Relaxed surfaces of Cu2Ga2Te3Se (C2)

Miller indices refer to the conventional cell with roughly a = 13.2 Å, b = 6.0 Å, c = 6.0 Å, beta = 116.5°. A slab's termination, or an adsorbate's site, needn't be the most stable one. Unless it was free, the lattice is the bulk crystal's, which may come from another functional.

A (11-1) slab (6 Cu, 6 Ga, 3 Se and 9 Te atoms), relaxed in r2SCAN+rVV10 with the first 8 atoms held:
24
Lattice="7.1043 0 0 -2.3103 6.7639 0 0 0 24.7287" pbc="T T F"
Te 5.377 2.516 11.312
Ga 3.051 6.689 11.275
Te 0.617 5.827 11.401
Cu 0.687 3.285 11.476
Cu 1.799 0.083 13.434
Se 1.817 2.483 13.435
Ga 4.111 3.279 13.433
Te 4.224 5.88 13.454
Te 5.157 2.414 6.784
Te 0.542 5.925 7.038
Ga 0.086 3.481 7.745
Cu 5.069 0.146 7.812
Cu 4.388 3.351 9.051
Ga -0.615 6.714 9.238
Se 4.204 5.809 9.29
Te 1.888 2.561 9.354
Ga 0.693 3.355 15.446
Te 0.779 5.969 15.475
Te 5.364 2.404 15.56
Cu 3.302 6.595 15.779
Ga 1.27 0.095 17.08
Cu 3.902 3.748 17.07
Te 1.724 2.585 17.728
Se 4.13 5.894 17.905

A (101) slab (10 Cu, 10 Ga, 5 Se and 15 Te atoms), relaxed in r2SCAN+rVV10:
40
Lattice="5.8712 0 0 0 16.3999 0 0 0 22.7576" pbc="T T F"
Te 4.197 0.036 6.793
Te 4.293 4.25 6.927
Te 4.297 8.282 7.051
Se 4.35 12.443 7.098
Cu 5.335 2.075 7.661
Cu 5.55 6.23 7.802
Ga 5.395 14.505 7.801
Ga 5.367 10.463 7.879
Te 1.526 2.006 9.104
Ga 2.948 4.219 9.091
Cu 3.31 0.105 9.216
Cu 3.117 12.411 9.179
Se 1.451 6.186 9.309
Ga 2.865 8.131 9.261
Te 1.533 10.414 9.422
Te 1.58 14.48 9.354
Ga 0.049 2.045 11.241
Te 4.386 4.165 11.348
Cu 0.051 6.187 11.258
Se 4.447 0.081 11.379
Te 4.452 8.281 11.379
Te 4.386 12.397 11.41
Cu 0.051 10.376 11.499
Ga 0.049 14.517 11.517
Te 1.533 6.148 13.336
Te 1.58 2.082 13.403
Se 1.451 10.377 13.448
Cu 3.31 0.057 13.541
Ga 2.865 8.431 13.496
Cu 3.117 4.151 13.579
Ga 2.948 12.343 13.667
Te 1.526 14.556 13.654
Ga 5.367 6.099 14.878
Ga 5.395 2.057 14.957
Cu 5.55 10.332 14.955
Cu 5.335 14.487 15.097
Se 4.35 4.119 15.659
Te 4.297 8.28 15.707
Te 4.293 12.312 15.831
Te 4.197 0.126 15.964

A (11-1) slab (6 Cu, 6 Ga, 3 Se and 9 Te atoms), relaxed in r2SCAN+rVV10 with the first 8 atoms held:
24
Lattice="7.1043 0 0 -2.3103 6.7639 0 0 0 24.7387" pbc="T T F"
Cu 1.799 0.083 11.276
Se 1.817 2.483 11.277
Ga 4.111 3.279 11.275
Te 4.224 5.88 11.296
Ga 0.683 3.302 13.262
Te 0.699 5.893 13.299
Te 5.353 2.44 13.388
Cu 3.113 6.662 13.464
Te 1.683 2.636 6.732
Se 4.116 5.947 7.097
Ga 1.393 0.305 7.621
Cu 3.767 3.654 7.637
Te 5.422 2.532 9.141
Cu 0.846 3.122 9.121
Ga 2.997 6.694 9.105
Te 0.588 5.736 9.237
Te 1.902 2.488 15.42
Se 4.209 5.733 15.408
Ga -0.615 6.63 15.46
Cu 4.387 3.256 15.644
Ga 5.098 0.232 16.882
Cu 0.218 3.502 16.931
Te 0.575 5.874 17.662
Te 5.305 2.507 17.924

A (110) slab (6 Cu, 6 Ga, 3 Se and 9 Te atoms), relaxed in r2SCAN+rVV10 with the first 10 atoms held:
24
Lattice="5.8533 0 0 -2.8739 6.497 0 0 0 29.2364" pbc="T T F"
Te 2.979 1.878 11.631
Cu 1.638 6.463 12.368
Te 0.142 4.478 12.909
Cu 1.447 2.416 13.609
Se 0.053 0.563 14.227
Ga -1.431 5.166 14.842
Te 2.943 3.154 15.529
Ga 4.516 1.188 16.117
Te 0.106 5.722 16.869
Cu 1.638 3.81 17.605
Te 2.604 0.614 7.187
Cu 4.411 1.982 8.004
Cu 1.078 5.538 8.59
Se 0.135 3.298 8.981
Ga 1.582 1.32 9.462
Te 2.934 5.87 10.24
Ga -1.358 3.858 10.851
Te 0.136 1.818 18.188
Cu -1.286 6.357 18.94
Se 3.136 4.446 19.369
Ga 4.396 2.461 20.175
Ga 1.262 4.877 20.764
Te 2.84 0.556 21.059
Te 0.13 3.072 22.131

A (30-1) slab (10 Cu, 10 Ga, 5 Se and 15 Te atoms), relaxed in r2SCAN+rVV10:
40
Lattice="5.8712 0 0 0 16.55 0 0 0 22.5968" pbc="T T F"
Te 4.355 4.147 6.751
Te 4.322 8.222 6.946
Se 4.388 0.028 7.03
Te 4.385 12.49 6.991
Cu 3.33 2.032 7.619
Cu 3.262 14.639 7.634
Ga 3.156 10.37 7.724
Ga 3.147 6.058 7.802
Te 1.252 2.23 9.038
Cu 5.499 4.253 9.047
Ga 5.574 0.105 9.054
Cu 5.72 8.119 9.134
Te 1.375 14.595 9.249
Se 1.259 6.165 9.282
Ga 5.679 12.54 9.295
Te 1.218 10.288 9.36
Ga 2.617 2.125 11.243
Te 4.253 8.289 11.234
Te 4.262 4.178 11.298
Cu 2.89 10.441 11.283
Se 4.223 12.453 11.298
Cu 2.89 14.464 11.314
Te 4.253 0.066 11.363
Ga 2.617 6.23 11.354
Te 1.218 14.617 13.237
Se 1.259 2.191 13.315
Te 1.375 10.31 13.348
Ga 5.679 12.366 13.301
Cu 5.72 0.237 13.463
Cu 5.499 4.103 13.55
Ga 5.574 8.25 13.542
Te 1.252 6.125 13.558
Ga 3.147 2.297 14.794
Ga 3.156 14.535 14.873
Cu 3.33 6.323 14.978
Cu 3.262 10.267 14.962
Se 4.388 8.327 15.567
Te 4.385 12.415 15.606
Te 4.322 0.134 15.651
Te 4.355 4.208 15.846

A (210) slab (10 Cu, 10 Ga, 5 Se and 15 Te atoms), relaxed in r2SCAN+rVV10 with the first 8 atoms held:
40
Lattice="5.8533 0 0 0.1056 16.5003 0 0 0 22.6904" pbc="T T F"
Se 0.053 0.994 11.326
Cu 1.447 2.946 11.328
Te 0.142 5.124 11.319
Te 0.106 9.225 11.344
Ga 1.642 11.325 11.255
Te 5.922 13.376 11.321
Ga 1.549 15.503 11.308
Cu 1.638 7.178 11.436
Te 5.742 1.039 6.872
Te 5.778 9.293 6.876
Te 5.805 13.27 6.86
Se 5.787 5.082 7.157
Cu 0.954 7.14 7.623
Ga 1.124 15.331 7.637
Ga 1.093 3.105 7.777
Cu 1.201 11.285 7.762
Ga 4.504 9.379 9.081
Cu 4.575 13.231 9.124
Cu 4.645 0.942 9.234
Ga 4.456 5.255 9.194
Te 2.88 7.283 9.213
Se 3.038 11.353 9.236
Te 3.152 15.411 9.223
Te 3.078 2.99 9.363
Se 3.135 7.248 13.301
Te 2.907 2.985 13.407
Ga 4.383 5.102 13.4
Te 3.136 11.334 13.424
Te 3.091 15.345 13.446
Ga 4.59 0.933 13.493
Cu 4.562 9.198 13.51
Cu 4.787 13.363 13.612
Ga 1.238 7.268 14.718
Ga 1.026 11.567 14.892
Cu 1.11 15.325 14.992
Cu 1.052 3.008 15.057
Te 5.834 5.205 15.599
Te 5.896 9.298 15.728
Te 5.739 0.936 15.772
Se 5.846 13.424 15.759

A (20-1) slab (6 Cu, 6 Ga, 3 Se and 9 Te atoms), relaxed in r2SCAN+rVV10 with the first 10 atoms held:
24
Lattice="5.8712 0 0 2.9356 6.5169 0 0 0 29.2449" pbc="T T F"
Te 7.253 5.238 11.703
Cu 5.873 3.197 12.336
Se 1.39 1.338 12.948
Cu 2.937 5.996 13.561
Te 4.317 3.955 14.193
Ga 2.794 1.958 14.83
Te 4.351 0 15.551
Ga 5.73 4.559 16.272
Te 1.381 2.562 16.909
Cu 5.873 0.521 17.542
Se 1.792 3.88 7.432
Cu 5.952 5.184 8.047
Cu 6.168 2.567 8.636
Te 1.304 0.17 8.894
Ga 2.703 4.628 9.517
Te 4.353 2.714 10.334
Ga 2.781 0.711 11.016
Se 4.318 5.171 18.179
Cu 2.875 3.369 18.83
Te 4.231 1.257 19.351
Ga 5.721 5.686 20.144
Ga 6.168 1.666 20.949
Te 7.425 3.887 20.967
Te 4.329 6.314 22.232

A (001) slab (6 Cu, 6 Ga, 3 Se and 9 Te atoms), relaxed in r2SCAN+rVV10 with the first 10 atoms held:
24
Lattice="5.8712 0 0 2.9356 6.4694 0 0 0 29.4996" pbc="T T F"
Te 4.317 1.345 11.881
Cu 5.873 3.289 12.374
Te 4.351 5.2 13.137
Cu 2.937 0.642 13.899
Te 1.381 2.587 14.392
Ga 2.794 4.618 15.14
Se 4.326 0.031 15.759
Ga 5.73 1.913 16.377
Te 4.317 3.945 17.126
Cu 5.873 5.89 17.618
Te 3.855 2.786 7.489
Cu 5.716 1.427 8.173
Cu 5.553 3.956 8.916
Te 4.424 6.356 9.089
Ga 2.878 2.026 9.782
Se 7.253 3.855 10.514
Ga 2.802 5.785 11.087
Te 1.43 1.339 18.409
Cu 3.006 3.22 19.213
Te 7.302 5.191 19.62
Ga 5.752 0.816 20.492
Ga 5.287 4.684 21.136
Se 4.225 2.575 21.176
Te 1.308 0.06 22.511

A (110) slab (6 Cu, 6 Ga, 3 Se and 9 Te atoms), relaxed in r2SCAN+rVV10 with the first 10 atoms held:
24
Lattice="5.8533 0 0 -2.8739 6.497 0 0 0 29.3551" pbc="T T F"
Cu 1.447 5.069 11.75
Se 0.053 3.216 12.368
Ga 1.443 1.322 12.983
Te 2.943 5.807 13.67
Ga -1.337 3.841 14.258
Te 2.979 1.878 15.01
Cu 1.638 6.463 15.746
Te 0.142 4.478 16.288
Cu 1.447 2.416 16.987
Se 0.053 0.563 17.605
Se 0.08 5.855 7.182
Te -0.145 1.877 8.133
Ga 1.083 4.094 8.318
Ga 1.524 0.057 8.955
Te 3.08 4.496 9.865
Cu 4.648 2.534 10.382
Te 3.023 0.648 11.028
Ga -1.458 5.154 18.242
Te 2.947 3.064 18.933
Ga 4.655 1.166 19.649
Te 0.183 5.637 20.255
Cu 1.173 3.262 20.669
Cu 1.503 0.728 21.24
Te -0.424 1.917 22.039

A (100) slab (12 Cu, 12 Ga, 6 Se and 18 Te atoms), relaxed in r2SCAN+rVV10:
48
Lattice="5.8712 0 0 0 11.7066 0 0 0 31.6506" pbc="T T F"
Te 1.926 9.319 6.986
Te 3.867 11.42 7.067
Ga 0.001 10.342 8.534
Ga 1.341 3.296 8.679
Cu 2.935 1.281 8.835
Cu 2.532 7.739 8.809
Se 1.533 5.82 9.742
Te 4.563 2.95 9.825
Te 4.506 8.679 10.017
Se 1.393 11.681 10.065
Cu 2.909 4.452 11.161
Cu 2.877 10.218 11.314
Ga 0.224 7.054 11.363
Ga 5.838 1.384 11.471
Te 1.555 2.962 12.823
Te 4.449 5.652 12.845
Te 1.521 8.744 12.894
Te 4.378 11.516 12.919
Ga 3.006 1.452 14.41
Cu 5.869 4.22 14.397
Ga 3.083 7.272 14.393
Cu 5.824 10.051 14.412
Se 4.49 2.832 15.803
Te 1.476 5.748 15.825
Se 4.49 8.664 15.847
Te 1.414 11.601 15.825
Cu 5.824 1.444 17.239
Ga 3.006 10.043 17.241
Ga 3.083 4.223 17.258
Cu 5.869 7.276 17.254
Te 4.378 11.686 18.732
Te 1.521 2.751 18.757
Te 4.449 5.843 18.806
Te 1.555 8.533 18.828
Ga 5.838 10.111 20.18
Cu 2.877 1.277 20.337
Ga 0.224 4.441 20.287
Cu 2.909 7.043 20.489
Te 4.506 2.816 21.634
Se 1.393 11.521 21.586
Te 4.563 8.545 21.826
Se 1.533 5.675 21.908
Cu 2.532 3.756 22.841
Cu 2.935 10.214 22.816
Ga 1.341 8.199 22.971
Ga 0.001 1.154 23.116
Te 3.867 0.075 24.583
Te 1.926 2.177 24.664

A (11-1) slab (10 Cu, 10 Ga, 5 Se and 15 Te atoms), relaxed in r2SCAN+rVV10 with the first 16 atoms held:
40
Lattice="7.1043 0 0 -2.3103 6.7639 0 0 0 33.019" pbc="T T F"
Cu 1.799 0.083 13.434
Se 1.817 2.483 13.435
Ga 4.111 3.279 13.433
Te 4.224 5.88 13.454
Ga 0.683 3.302 15.42
Te 5.353 2.44 15.546
Te 0.699 5.893 15.457
Cu 3.113 6.662 15.621
Te 1.856 2.493 17.599
Cu 4.225 3.46 17.579
Se 4.243 5.86 17.58
Ga -0.567 6.655 17.578
Te 5.435 2.506 19.602
Ga 3.109 6.679 19.565
Te 0.675 5.816 19.691
Cu 0.745 3.275 19.767
Te 5.16 2.418 6.726
Te 0.521 5.943 7.005
Ga 0.072 3.495 7.715
Cu 5.047 0.162 7.78
Cu 4.374 3.349 8.987
Se 4.189 5.806 9.239
Ga -0.638 6.735 9.202
Te 1.872 2.582 9.335
Te 5.378 2.518 11.238
Ga 3.049 6.662 11.236
Te 0.579 5.848 11.371
Cu 0.686 3.304 11.484
Se 1.832 2.466 21.741
Cu 1.873 0.061 21.758
Ga 4.153 3.23 21.754
Te 4.283 5.86 21.804
Ga 0.72 3.337 23.76
Te 0.831 5.949 23.8
Te 5.398 2.376 23.894
Cu 3.356 6.567 24.126
Ga 1.31 0.075 25.396
Cu 3.94 3.733 25.394
Te 1.758 2.567 26.038
Se 4.185 5.867 26.251

A (11-1) slab (10 Cu, 10 Ga, 5 Se and 15 Te atoms), relaxed in r2SCAN+rVV10 with the first 16 atoms held:
40
Lattice="7.1043 0 0 -2.3103 6.7639 0 0 0 33.029" pbc="T T F"
Ga 0.683 3.302 13.262
Te 0.699 5.893 13.299
Te 5.353 2.44 13.388
Cu 3.113 6.662 13.464
Te 1.856 2.493 15.441
Cu 4.225 3.46 15.421
Se 4.243 5.86 15.422
Ga -0.567 6.655 15.42
Te 5.435 2.506 17.444
Ga 3.109 6.679 17.408
Te 0.675 5.816 17.534
Cu 0.745 3.275 17.609
Cu 1.857 0.073 19.566
Se 1.875 2.473 19.568
Ga 4.169 3.268 19.565
Te 4.283 5.869 19.586
Te 1.702 2.63 6.682
Se 4.121 5.96 7.085
Ga 1.405 0.309 7.596
Cu 3.772 3.663 7.601
Te 5.43 2.544 9.1
Cu 0.854 3.125 9.059
Ga 3.009 6.708 9.096
Te 0.604 5.737 9.205
Cu 1.812 0.064 11.239
Se 1.819 2.477 11.209
Ga 4.131 3.291 11.237
Te 4.217 5.912 11.304
Ga 0.762 3.311 21.565
Te 0.728 5.92 21.626
Te 5.414 2.445 21.757
Cu 3.16 6.653 21.774
Te 1.959 2.507 23.746
Se 4.255 5.743 23.731
Ga -0.572 6.651 23.793
Cu 4.443 3.273 24.003
Ga 5.145 0.24 25.212
Cu 0.265 3.513 25.253
Te 0.619 5.884 25.99
Te 5.37 2.505 26.271
